CsYOS (Pmm2)

CsYOS was modelled from CsInOS (Pmm2; itself a randomly generated crystal) by replacing In by Y.

We optimised the atoms and lattice with plane-wave PBE in Quantum ESPRESSO, keeping the symmetry. We then ran the hybrid HSE06@PBE (GPAW) and TPSS (VASP) on the result. For comparison we relaxed it with the machine-learned potential MACE-MPA-0.

Computing times, on virtual CPUs of a shared server
Method | k-points | One run
PBE (Quantum ESPRESSO) | 10×9×5 | 2.5 min on 2 CPUs
TPSS (VASP) | 10×9×5 | not given
HSE06@PBE (GPAW) | 6×5×3 | not given
MACE-MPA-0 | n/a | under 1 s on 1 CPU
One run is the wall time to compute the 4-atom cell from scratch, at fixed geometry with those k-points, plus any analysis of its bands, orbitals and charges, which differs between methods.

A machine-learned potential finds that this structure, once disturbed, distorts and gains at least 50 meV per atom. The formation energy's elemental references include the S8 molecule.

{"space_group": "Pmm2 (No. 25)", "abc_angstrom": [3.795, 4.428, 7.274], "angles": [90, 90, 90], "sites": [["O", "1c", 0.5, 0, 0.8318], ["S", "1b", 0, 0.5, 0.1729], ["Y", "1a", 0, 0, 0.9774], ["Cs", "1d", 0.5, 0.5, 0.5478]]}

Cs has 2 O at 3.03 and 2 S at 3.32 Å; Y has 2 O at 2.17 and 2 S at 2.63 Å.

Property | Method and value
Band gap (eV) | PBE gives 1.49, HSE06@PBE gives 2.40, TPSS gives 1.82
Formation energy (eV/atom) | PBE gives −2.048, MACE-MPA-0 gives −2.102
Volume per atom (Å³) | PBE gives 30.57, MACE-MPA-0 gives 30.81
Bulk modulus (GPa) | MACE-MPA-0 gives 39
Harmonic-mean electron mass (m_e) | PBE gives 0.451, TPSS gives 0.460
Harmonic-mean hole mass (m_e) | TPSS gives 0.92

In PBE the gap is direct; the valence edge is mainly S p.

At 0 K, MACE-MPA-0 finds it unstable, with imaginary vibration in a supercell of 64 atoms (down to 38i cm⁻¹).